Relaxed structures from a DFT study of interstitial Zn at the Lomer edge dislocation in Si (Fd-3m)

They can include metastable forms and reference structures, such as a clean host or a free molecule. Learned potentials proposed many of the starting structures, and made any amorphous part.

The defect in the dipole's cell (Si560Zn), relaxed in r2SCAN:
561
Lattice="19.118 -19.3038 -1.9265 19.1181 19.3038 1.9234 0 0 15.3992" pbc="T T T"
Si 19.195 -17.249 0
Si 21.213 -15.867 -0.001
Si 17.388 -15.84 -0.001
Si 15.893 -11.678 0
Si 19.627 -11.739 -0.001
Si 23.467 -11.735 -0.002
Si 12.124 -11.558 0
Si 25.447 -10.373 -0.002
Si 10.193 -10.291 0
Si 14.048 -10.294 0
Si 17.783 -10.317 0
Si 21.55 -10.346 -0.001
Si 8.273 -6.471 0.001
Si 12.115 -6.471 0
Si 15.826 -6.309 0
Si 19.531 -6.193 -0.001
Si 23.397 -6.166 -0.001
Si 27.341 -6.051 -0.007
Si 31.283 -6.051 -0.007
Si 10.193 -5.237 0
Si 6.49 -5.022 0
Si 13.898 -5.022 0
Si 17.578 -4.815 -0.001
Si 21.395 -4.805 -0.001
Si 25.29 -4.74 -0.002
Si 33.335 -4.741 -0.002
Si 29.313 -4.618 -0.021
Si 9.003 -1.244 0
Si 11.385 -1.244 0
Si 5.409 -0.765 0.001
Si 14.977 -0.764 -0.001
Si 1.538 -0.709 0.001
Si 18.85 -0.709 -0.001
Si 22.723 -0.666 -0.002
Si 35.901 -0.665 -0.003
Si 26.66 -0.536 -0.012
Si 31.963 -0.536 -0.012
Si 18.847 -18.592 1.925
Si 17.578 -14.484 1.925
Si 21.393 -14.497 1.924
Si 19.53 -13.106 1.924
Si 23.394 -13.137 1.923
Si 15.825 -12.992 1.924
Si 10.194 -9.01 1.925
Si 14.049 -9.009 1.924
Si 17.783 -8.982 1.924
Si 21.551 -8.955 1.924
Si 25.447 -8.939 1.924
Si 29.312 -8.931 1.923
Si 8.261 -7.746 1.925
Si 12.125 -7.746 1.925
Si 15.893 -7.622 1.924
Si 19.627 -7.561 1.924
Si 23.47 -7.57 1.924
Si 27.373 -7.49 1.924
Si 10.193 -3.992 1.925
Si 6.583 -3.721 1.925
Si 13.805 -3.721 1.925
Si 17.388 -3.459 1.924
Si 21.216 -3.434 1.924
Si 25.162 -3.341 1.923
Si 33.464 -3.342 1.924
Si 29.312 -3.206 1.923
Si 8.505 -2.477 1.925
Si 11.882 -2.478 1.925
Si 4.985 -2.098 1.926
Si 15.401 -2.097 1.924
Si 19.198 -2.052 1.924
Si 23.055 -2.016 1.924
Si 35.568 -2.015 1.923
Si 27.084 -1.896 1.923
Si 31.538 -1.896 1.923
Zn 29.311 -0.311 1.928
Si 7.938 1.894 1.925
Si 12.449 1.894 1.925
Si 3.936 2.021 1.926
Si 16.452 2.021 1.925
Si 20.311 2.055 1.924
Si 24.105 2.1 1.924
Si 34.519 2.101 1.923
Si 27.625 2.469 1.923
Si 30.999 2.469 1.923
Si 10.193 3.109 1.925
Si 6.042 3.342 1.925
Si 14.345 3.341 1.925
Si 18.293 3.437 1.925
Si 22.118 3.463 1.925
Si 25.704 3.721 1.924
Si 32.919 3.722 1.923
Si 29.312 3.986 1.923
Si 8.257 7.481 1.925
Si 12.131 7.48 1.925
Si 16.038 7.568 1.925
Si 19.879 7.564 1.925
Si 23.612 7.626 1.924
Si 27.382 7.745 1.924
Si 10.194 8.923 1.925
Si 14.058 8.931 1.924
Si 17.955 8.957 1.925
Si 21.722 8.987 1.924
Si 25.457 9.009 1.924
Si 23.68 12.995 1.924
Si 16.11 13.137 1.926
Si 19.974 13.11 1.925
Si 18.11 14.499 1.925
Si 21.927 14.488 1.924
Si 21.214 -15.867 3.849
Si 15.893 -11.679 3.849
Si 19.627 -11.739 3.849
Si 23.467 -11.735 3.849
Si 12.125 -11.555 3.849
Si 25.447 -10.373 3.849
Si 10.193 -10.29 3.85
Si 14.049 -10.292 3.849
Si 17.783 -10.318 3.849
Si 21.551 -10.346 3.849
Si 8.272 -6.471 3.85
Si 12.114 -6.471 3.849
Si 15.825 -6.309 3.849
Si 19.531 -6.192 3.848
Si 23.397 -6.166 3.848
Si 10.193 -5.237 3.85
Si 6.49 -5.022 3.85
Si 13.898 -5.022 3.849
Si 17.578 -4.815 3.849
Si 21.395 -4.805 3.848
Si 25.289 -4.74 3.849
Si 33.335 -4.741 3.85
Si 9.003 -1.244 3.85
Si 14.977 -0.765 3.849
Si 18.85 -0.709 3.85
Si 35.902 -0.665 3.849
Si 12.842 0.544 3.85
Si 16.785 0.668 3.85
Si 20.659 0.712 3.85
Si 10.194 4.57 3.85
Si 6.168 4.739 3.85
Si 18.113 4.807 3.85
Si 21.928 4.819 3.85
Si 25.609 5.025 3.849
Si 33.015 5.025 3.848
Si 8.231 6.033 3.85
Si 12.156 6.033 3.85
Si 19.976 6.197 3.85
Si 23.68 6.312 3.848
Si 27.394 6.47 3.849
Si 31.229 6.471 3.848
Si 17.955 10.348 3.85
Si 21.722 10.322 3.849
Si 25.456 10.295 3.848
Si 19.877 11.743 3.849
Si 23.613 11.682 3.848
Si 22.117 15.844 3.849
Si 18.29 15.87 3.849
Si 20.308 17.252 3.849
Si 19.197 -17.248 3.85
Si 17.39 -15.838 3.851
Si 27.342 -6.051 3.854
Si 31.283 -6.051 3.855
Si 29.313 -4.617 3.867
Si 11.385 -1.245 3.85
Si 5.409 -0.765 3.851
Si 1.538 -0.709 3.851
Si 22.722 -0.666 3.851
Si 26.66 -0.536 3.859
Si 31.964 -0.536 3.858
Si 7.544 0.544 3.85
Si 3.602 0.668 3.851
Si 24.526 0.772 3.854
Si 34.098 0.773 3.852
Si 28.118 1.265 3.878
Si 30.506 1.265 3.878
Si 14.219 4.739 3.85
Si 29.312 5.229 3.852
Si 16.111 6.166 3.85
Si 14.059 10.365 3.85
Si 16.036 11.734 3.85
Si 12.133 11.813 3.85
Si 18.847 -18.593 5.774
Si 17.58 -14.482 5.775
Si 21.394 -14.496 5.774
Si 19.532 -13.105 5.775
Si 23.395 -13.137 5.774
Si 15.832 -12.984 5.779
Si 10.194 -9.009 5.774
Si 14.049 -9.008 5.773
Si 17.784 -8.98 5.773
Si 21.551 -8.954 5.773
Si 25.446 -8.94 5.776
Si 29.312 -8.931 5.774
Si 8.261 -7.745 5.775
Si 12.125 -7.745 5.774
Si 15.893 -7.621 5.774
Si 19.628 -7.56 5.773
Si 23.47 -7.569 5.773
Si 27.371 -7.492 5.778
Si 10.193 -3.992 5.775
Si 6.583 -3.721 5.775
Si 13.805 -3.721 5.775
Si 17.389 -3.459 5.774
Si 21.215 -3.435 5.774
Si 25.162 -3.341 5.772
Si 33.462 -3.341 5.773
Si 29.312 -3.117 5.768
Si 8.505 -2.477 5.775
Si 11.882 -2.478 5.775
Si 4.985 -2.099 5.776
Si 15.401 -2.098 5.774
Si 19.198 -2.053 5.774
Si 23.056 -2.02 5.774
Si 35.567 -2.02 5.773
Si 27.056 -1.893 5.776
Si 31.568 -1.894 5.776
Si 7.938 1.894 5.775
Si 12.449 1.894 5.775
Si 3.937 2.021 5.776
Si 16.451 2.021 5.775
Si 20.309 2.056 5.775
Si 24.102 2.105 5.777
Si 34.522 2.106 5.776
Si 27.605 2.492 5.807
Si 31.019 2.492 5.807
Si 10.193 3.109 5.775
Si 6.043 3.342 5.775
Si 14.344 3.341 5.775
Si 18.291 3.437 5.775
Si 22.115 3.465 5.776
Si 25.688 3.739 5.783
Si 32.935 3.739 5.783
Si 29.312 3.988 5.78
Si 8.257 7.481 5.775
Si 12.131 7.48 5.775
Si 16.038 7.568 5.775
Si 19.879 7.564 5.774
Si 23.612 7.625 5.773
Si 27.38 7.748 5.772
Si 10.194 8.923 5.775
Si 14.058 8.931 5.775
Si 17.955 8.957 5.775
Si 21.723 8.986 5.773
Si 25.456 9.011 5.773
Si 23.68 12.995 5.773
Si 16.109 13.137 5.774
Si 19.974 13.111 5.774
Si 18.11 14.499 5.774
Si 21.927 14.488 5.774
Si 19.196 -17.249 7.699
Si 21.214 -15.867 7.698
Si 17.389 -15.84 7.699
Si 15.899 -11.67 7.7
Si 19.629 -11.737 7.699
Si 23.467 -11.735 7.699
Si 12.126 -11.551 7.7
Si 25.447 -10.373 7.7
Si 10.193 -10.288 7.7
Si 14.05 -10.289 7.7
Si 17.788 -10.312 7.699
Si 21.552 -10.345 7.698
Si 8.273 -6.471 7.7
Si 12.114 -6.471 7.699
Si 15.825 -6.309 7.699
Si 19.53 -6.194 7.699
Si 23.397 -6.166 7.698
Si 27.35 -6.037 7.698
Si 31.275 -6.037 7.698
Si 10.193 -5.238 7.7
Si 6.49 -5.022 7.7
Si 13.898 -5.022 7.7
Si 17.578 -4.815 7.699
Si 21.395 -4.806 7.699
Si 25.289 -4.739 7.698
Si 33.336 -4.74 7.698
Si 29.312 -4.574 7.697
Si 9.003 -1.244 7.7
Si 11.385 -1.245 7.7
Si 5.409 -0.766 7.7
Si 14.977 -0.765 7.699
Si 1.538 -0.709 7.7
Si 18.85 -0.709 7.699
Si 22.724 -0.666 7.699
Si 35.901 -0.665 7.698
Si 26.665 -0.543 7.7
Si 31.96 -0.543 7.7
Si 7.544 0.544 7.7
Si 12.842 0.544 7.7
Si 3.602 0.667 7.7
Si 16.785 0.668 7.699
Si 20.659 0.711 7.699
Si 24.531 0.768 7.699
Si 34.094 0.769 7.698
Si 28.122 1.245 7.709
Si 30.502 1.245 7.709
Si 10.194 4.57 7.7
Si 6.169 4.739 7.7
Si 14.219 4.739 7.7
Si 18.112 4.808 7.7
Si 21.925 4.821 7.701
Si 25.6 5.036 7.706
Si 33.023 5.036 7.705
Si 29.312 5.245 7.698
Si 8.231 6.033 7.7
Si 12.156 6.033 7.7
Si 16.11 6.166 7.7
Si 19.974 6.198 7.7
Si 23.673 6.32 7.703
Si 27.39 6.477 7.699
Si 31.234 6.478 7.699
Si 17.954 10.348 7.7
Si 21.721 10.324 7.697
Si 25.456 10.296 7.698
Si 14.06 10.363 7.702
Si 16.036 11.734 7.7
Si 19.876 11.744 7.698
Si 23.612 11.683 7.698
Si 12.135 11.812 7.705
Si 22.116 15.844 7.699
Si 18.29 15.869 7.7
Si 20.307 17.251 7.699
Si 18.847 -18.592 9.624
Si 17.58 -14.482 9.623
Si 21.393 -14.497 9.623
Si 19.532 -13.105 9.623
Si 23.394 -13.138 9.623
Si 15.832 -12.984 9.621
Si 10.194 -9.009 9.626
Si 14.049 -9.007 9.625
Si 17.784 -8.98 9.626
Si 21.551 -8.954 9.623
Si 25.448 -8.936 9.623
Si 29.312 -8.928 9.623
Si 8.261 -7.745 9.626
Si 12.125 -7.745 9.625
Si 15.893 -7.621 9.625
Si 19.628 -7.56 9.625
Si 23.47 -7.569 9.623
Si 27.375 -7.484 9.623
Si 10.193 -3.992 9.625
Si 6.583 -3.721 9.625
Si 13.805 -3.721 9.624
Si 17.389 -3.459 9.624
Si 21.216 -3.435 9.624
Si 25.163 -3.342 9.623
Si 33.461 -3.342 9.623
Si 29.312 -3.112 9.623
Si 8.505 -2.477 9.624
Si 11.882 -2.478 9.625
Si 4.985 -2.099 9.625
Si 15.402 -2.098 9.624
Si 19.198 -2.053 9.624
Si 23.057 -2.019 9.624
Si 35.567 -2.019 9.623
Si 27.058 -1.895 9.623
Si 31.567 -1.895 9.623
Si 7.938 1.894 9.625
Si 12.449 1.894 9.625
Si 3.936 2.021 9.625
Si 16.452 2.021 9.624
Si 20.31 2.055 9.624
Si 24.104 2.101 9.624
Si 34.52 2.102 9.623
Si 27.624 2.484 9.623
Si 31 2.483 9.623
Si 10.193 3.108 9.625
Si 6.043 3.341 9.625
Si 14.344 3.341 9.625
Si 18.292 3.437 9.624
Si 22.117 3.463 9.624
Si 25.699 3.726 9.623
Si 32.924 3.726 9.623
Si 29.312 3.999 9.623
Si 8.257 7.481 9.625
Si 12.131 7.481 9.625
Si 16.038 7.568 9.626
Si 19.877 7.566 9.624
Si 23.605 7.635 9.624
Si 27.379 7.752 9.623
Si 10.194 8.924 9.626
Si 14.059 8.93 9.627
Si 17.953 8.958 9.625
Si 21.717 8.993 9.624
Si 25.455 9.014 9.624
Si 23.68 12.995 9.624
Si 16.11 13.137 9.625
Si 19.975 13.11 9.624
Si 18.111 14.498 9.624
Si 21.927 14.488 9.624
Si 19.197 -17.248 11.548
Si 21.214 -15.867 11.548
Si 17.39 -15.839 11.547
Si 19.627 -11.739 11.549
Si 23.467 -11.736 11.547
Si 25.446 -10.374 11.546
Si 10.193 -10.29 11.55
Si 21.551 -10.345 11.548
Si 12.114 -6.471 11.55
Si 15.826 -6.309 11.55
Si 19.531 -6.193 11.549
Si 23.397 -6.166 11.549
Si 27.35 -6.037 11.548
Si 31.275 -6.037 11.549
Si 13.898 -5.022 11.55
Si 17.578 -4.815 11.549
Si 21.395 -4.805 11.549
Si 25.288 -4.739 11.549
Si 33.336 -4.74 11.549
Si 29.312 -4.574 11.548
Si 9.003 -1.244 11.549
Si 11.385 -1.245 11.55
Si 14.977 -0.765 11.549
Si 18.85 -0.709 11.549
Si 22.724 -0.666 11.549
Si 35.901 -0.665 11.548
Si 26.665 -0.543 11.547
Si 31.959 -0.543 11.547
Si 7.544 0.544 11.55
Si 12.842 0.544 11.549
Si 16.785 0.668 11.549
Si 20.659 0.711 11.548
Si 24.531 0.768 11.549
Si 34.094 0.769 11.547
Si 28.122 1.245 11.537
Si 30.502 1.245 11.538
Si 10.194 4.57 11.55
Si 6.168 4.739 11.55
Si 14.219 4.738 11.55
Si 18.113 4.807 11.549
Si 21.926 4.821 11.548
Si 25.6 5.036 11.541
Si 33.023 5.036 11.541
Si 29.312 5.245 11.548
Si 8.231 6.033 11.55
Si 12.156 6.032 11.55
Si 16.111 6.165 11.549
Si 19.975 6.198 11.548
Si 23.673 6.32 11.544
Si 27.39 6.477 11.547
Si 31.234 6.478 11.547
Si 25.456 10.296 11.549
Si 14.058 10.368 11.55
Si 16.036 11.734 11.55
Si 23.612 11.683 11.549
Si 12.131 11.819 11.55
Si 22.116 15.844 11.549
Si 18.289 15.869 11.549
Si 20.307 17.251 11.549
Si 15.893 -11.679 11.55
Si 12.125 -11.555 11.55
Si 14.049 -10.292 11.55
Si 17.782 -10.318 11.55
Si 8.273 -6.471 11.551
Si 10.193 -5.237 11.55
Si 6.49 -5.022 11.55
Si 5.409 -0.766 11.55
Si 1.538 -0.709 11.55
Si 3.602 0.668 11.55
Si 17.954 10.348 11.55
Si 21.721 10.324 11.551
Si 19.876 11.744 11.55
Si 27.605 2.493 13.44
Si 31.018 2.492 13.44
Si 18.847 -18.592 13.473
Si 17.578 -14.484 13.473
Si 21.392 -14.497 13.473
Si 19.53 -13.106 13.473
Si 23.394 -13.137 13.473
Si 15.825 -12.992 13.476
Si 10.194 -9.01 13.475
Si 14.049 -9.009 13.475
Si 17.783 -8.982 13.474
Si 21.551 -8.955 13.473
Si 25.445 -8.94 13.47
Si 29.312 -8.931 13.472
Si 8.261 -7.746 13.475
Si 12.125 -7.746 13.475
Si 15.893 -7.622 13.475
Si 19.627 -7.56 13.474
Si 23.469 -7.569 13.473
Si 27.371 -7.492 13.468
Si 10.193 -3.992 13.475
Si 6.583 -3.721 13.475
Si 13.805 -3.721 13.474
Si 17.389 -3.459 13.474
Si 21.216 -3.435 13.474
Si 25.162 -3.341 13.473
Si 33.462 -3.341 13.474
Si 29.312 -3.117 13.478
Si 8.505 -2.477 13.474
Si 11.882 -2.478 13.475
Si 4.985 -2.098 13.475
Si 15.401 -2.097 13.474
Si 19.198 -2.052 13.474
Si 23.056 -2.02 13.473
Si 35.567 -2.019 13.472
Si 27.056 -1.893 13.471
Si 31.567 -1.894 13.471
Si 7.938 1.894 13.475
Si 12.449 1.894 13.474
Si 3.936 2.021 13.475
Si 16.451 2.021 13.474
Si 20.309 2.055 13.473
Si 24.102 2.105 13.47
Si 34.521 2.106 13.469
Si 10.193 3.108 13.475
Si 6.043 3.341 13.474
Si 14.344 3.341 13.475
Si 18.292 3.437 13.474
Si 22.116 3.465 13.472
Si 25.688 3.739 13.464
Si 32.935 3.739 13.463
Si 29.312 3.989 13.466
Si 8.257 7.481 13.474
Si 12.131 7.481 13.474
Si 16.039 7.567 13.473
Si 19.879 7.564 13.474
Si 23.612 7.625 13.474
Si 27.38 7.748 13.474
Si 10.194 8.924 13.474
Si 14.059 8.93 13.473
Si 17.955 8.957 13.474
Si 21.723 8.986 13.474
Si 25.456 9.011 13.474
Si 23.68 12.995 13.474
Si 16.11 13.137 13.475
Si 19.974 13.111 13.475
Si 18.11 14.499 13.475
Si 21.927 14.488 13.474
Si 7.544 0.544 15.4
Si 12.842 0.544 15.399
Si 3.602 0.668 15.4
Si 16.785 0.668 15.399
Si 20.659 0.712 15.398
Si 24.527 0.772 15.394
Si 34.098 0.773 15.393
Si 28.119 1.264 15.369
Si 30.505 1.264 15.369
Si 10.194 4.57 15.399
Si 6.168 4.739 15.399
Si 14.219 4.739 15.399
Si 18.113 4.807 15.399
Si 21.928 4.819 15.399
Si 25.609 5.025 15.399
Si 33.014 5.025 15.398
Si 29.312 5.23 15.394
Si 8.231 6.033 15.399
Si 12.156 6.033 15.399
Si 16.111 6.166 15.399
Si 19.976 6.197 15.399
Si 23.68 6.312 15.4
Si 27.394 6.47 15.398
Si 31.229 6.471 15.397
Si 17.955 10.348 15.399
Si 21.722 10.322 15.399
Si 25.456 10.294 15.399
Si 14.061 10.363 15.397
Si 16.037 11.733 15.399
Si 19.877 11.743 15.399
Si 23.613 11.682 15.399
Si 12.136 11.811 15.395
Si 22.116 15.845 15.399
Si 18.29 15.869 15.399
Si 20.307 17.251 15.399
